Relaxed structures from a DFT study of a free-standing (112) film of 8 cation layers cut from tetragonal (P42/nmc) ZrO2; indexed on a 3.6 × 3.6 × 5.2 Å cell, with 1 HF taken up on each face per 37 Å² cell

They can include metastable forms, forms that only their symmetry keeps from distorting, and reference structures, such as a clean host or a free molecule. Many lattices were held, and may come from another functional. Learned potentials proposed many of the starting structures, and made any amorphous part.

A film (2 F, 2 H, 32 O and 16 Zr atoms), relaxed in r2SCAN+rVV10:
52
Lattice="5.0837 0 0 0 7.2749 0 0 0 30.8" pbc="T T F"
H 3.034 6.306 6.983
F 2.809 4.446 7.413
O 3.004 7.155 7.441
O 0.993 2.191 8.872
Zr 2.242 0.506 9.086
O 3.437 2.262 9.233
Zr 2.159 3.874 9.154
O 1.236 5.856 9.32
O 3.668 0.069 10.551
Zr 4.836 2.157 10.631
O 3.53 4.371 10.759
O 0.97 3.811 10.954
Zr 0.014 5.856 10.966
O 1.099 0.604 11.055
O 3.848 2.088 12.425
O 1.36 5.787 12.52
Zr 2.488 0.446 12.701
Zr 2.506 4.049 12.656
O 3.877 6.074 12.834
O 1.443 2.345 13.057
O 3.804 3.93 14.268
O 1.239 0.25 14.374
Zr 5.058 2.276 14.488
Zr 5.048 5.925 14.524
O 3.755 0.655 14.631
O 1.248 4.306 14.654
O 1.213 2.139 16.176
O 3.793 5.76 16.153
Zr 2.518 0.518 16.321
Zr 2.506 4.143 16.28
O 3.781 2.543 16.435
O 1.266 6.137 16.536
O 3.99 0.447 17.748
O 1.338 3.994 17.972
Zr 5.034 2.347 18.107
Zr 5.051 6.016 18.148
O 3.907 4.279 18.288
O 1.312 0.704 18.379
O 3.643 2.187 19.752
Zr 2.559 4.212 19.84
O 3.515 6.255 19.851
O 0.992 5.697 20.047
Zr 2.297 0.635 20.175
O 1.128 2.722 20.251
O 3.782 4.21 21.485
O 0.899 0.53 21.575
Zr 4.704 6.193 21.65
Zr 4.787 2.286 21.718
O 3.538 0.602 21.932
O 0.474 2.915 23.358
F 0.264 5.623 23.394
H 0.502 3.764 23.817

A film (2 F, 2 H, 32 O and 16 Zr atoms), relaxed in r2SCAN+rVV10:
52
Lattice="5.0837 0 0 0 7.2749 0 0 0 30.8" pbc="T T F"
H 1.973 2.664 7.005
F 2.242 0.809 7.402
O 1.994 3.512 7.465
O 4.04 5.836 8.871
Zr 2.792 4.152 9.089
Zr 2.875 0.247 9.155
O 1.596 5.907 9.232
O 3.801 2.229 9.317
O 1.381 3.719 10.572
Zr 0.197 5.809 10.63
O 1.504 0.743 10.756
O 4.064 0.185 10.95
Zr 5.022 2.224 10.966
O 3.944 4.249 11.048
O 1.183 5.746 12.429
O 3.67 2.155 12.507
Zr 2.522 0.426 12.667
Zr 2.542 4.087 12.68
O 1.16 2.432 12.841
O 3.593 5.993 13.041
O 1.233 0.295 14.299
O 3.816 3.9 14.331
Zr 5.072 2.276 14.54
Zr 5.056 5.93 14.463
O 3.781 0.67 14.641
O 1.289 4.306 14.63
O 1.26 2.138 16.172
O 3.854 5.772 16.161
Zr 2.578 0.515 16.338
Zr 2.56 4.169 16.262
O 3.817 2.543 16.47
O 1.317 6.149 16.502
O 4.041 0.45 17.761
O 1.387 4.012 17.96
Zr 0.006 2.357 18.122
Zr 0.027 6.016 18.133
O 3.962 4.288 18.295
O 1.367 0.698 18.372
O 3.686 2.193 19.753
Zr 2.609 4.218 19.835
O 3.568 6.257 19.85
O 1.046 5.701 20.045
Zr 2.35 0.631 20.171
O 1.165 2.725 20.228
O 3.83 4.214 21.484
O 0.951 0.537 21.568
Zr 4.758 6.196 21.645
Zr 4.838 2.291 21.712
O 3.591 0.606 21.929
O 0.554 2.928 23.337
F 0.316 5.63 23.392
H 0.578 3.777 23.795

A film (2 F, 2 H, 32 O and 16 Zr atoms), relaxed in r2SCAN+rVV10:
52
Lattice="5.0837 0 0 0 7.2749 0 0 0 30.5" pbc="T T F"
H 1.973 2.678 7.011
F 2.165 0.827 7.463
O 2.023 3.532 7.458
O 4.045 5.832 8.89
Zr 2.797 4.148 9.101
Zr 2.878 0.242 9.178
O 3.804 2.223 9.333
O 1.602 5.903 9.256
O 1.373 3.707 10.566
Zr 0.201 5.796 10.649
O 1.515 0.737 10.784
O 4.075 0.179 10.967
Zr 5.029 2.218 10.98
O 3.942 4.24 11.07
O 1.195 5.727 12.444
O 3.689 2.145 12.536
Zr 2.535 0.419 12.685
Zr 2.556 4.083 12.712
O 1.173 2.444 12.852
O 3.607 5.991 13.061
O 1.233 0.294 14.293
O 3.811 3.89 14.365
Zr 5.083 2.28 14.542
Zr 5.07 5.926 14.479
O 3.793 0.668 14.678
O 1.291 4.311 14.663
O 1.293 2.143 16.152
O 3.87 5.758 16.184
Zr 2.55 4.155 16.325
Zr 2.588 0.526 16.366
O 3.838 2.527 16.512
O 1.33 6.175 16.513
O 3.947 0.412 17.9
O 1.261 4.021 17.93
Zr 0.024 2.38 18.132
Zr 0.008 5.953 18.097
O 1.376 0.798 18.378
O 3.832 4.308 18.354
O 1.238 5.832 19.82
O 3.874 2.2 19.86
O 3.791 6.214 19.978
Zr 2.558 0.613 20.059
Zr 2.694 4.247 20.117
O 1.364 2.695 20.28
Zr 0.016 6.125 21.535
O 1.267 0.502 21.579
O 4.179 4.16 21.564
Zr 5.073 2.204 21.744
O 3.906 0.555 21.961
O 1.71 4.968 22.1
H 1.794 4.4 22.877
F 0.696 2.729 23.489

A film (2 F, 2 H, 32 O and 16 Zr atoms), relaxed in r2SCAN+rVV10:
52
Lattice="5.0837 0 0 0 7.2749 0 0 0 30.2" pbc="T T F"
F 2.946 7.107 6.999
H 4.179 5.574 7.734
O 4.169 4.917 8.443
O 1.187 2.203 8.526
Zr 2.42 0.534 8.752
O 3.635 2.243 8.791
Zr 2.386 3.857 9.012
O 1.589 5.838 9.147
O 4.161 0.064 9.816
Zr 4.962 2.059 10.303
Zr 5.004 5.632 10.431
O 1.575 0.842 10.71
O 1.145 3.733 10.677
O 3.679 3.97 10.699
O 1.155 5.874 12.143
O 4.188 1.55 12.157
O 3.703 6.053 12.304
Zr 2.426 4.192 12.442
Zr 2.411 0.431 12.528
O 1.686 2.388 13.032
O 4.246 3.89 13.511
Zr 4.953 5.854 14.007
Zr 4.951 2.085 14.124
O 1.148 0.244 14.25
O 3.688 0.395 14.399
O 1.71 4.774 14.362
O 1.146 2.403 15.803
O 4.251 5.298 15.839
O 3.69 2.553 15.951
Zr 2.409 0.711 16.077
Zr 2.411 4.218 16.194
O 1.703 6.182 16.689
O 4.229 0.409 17.167
Zr 4.952 2.365 17.672
Zr 4.968 5.878 17.76
O 1.16 4.019 17.897
O 1.648 1.247 18.044
O 3.696 4.198 18.059
O 4.118 1.954 19.491
O 1.136 6.103 19.503
O 3.686 6.34 19.524
Zr 2.461 4.442 19.77
Zr 2.42 0.741 19.898
O 1.618 2.735 20.383
O 4.133 4.235 21.052
Zr 4.927 6.217 21.19
O 1.093 0.555 21.409
Zr 4.962 2.264 21.45
O 3.729 0.597 21.677
O 1.628 5.157 21.759
H 1.636 4.499 22.467
F 0.409 2.967 23.201
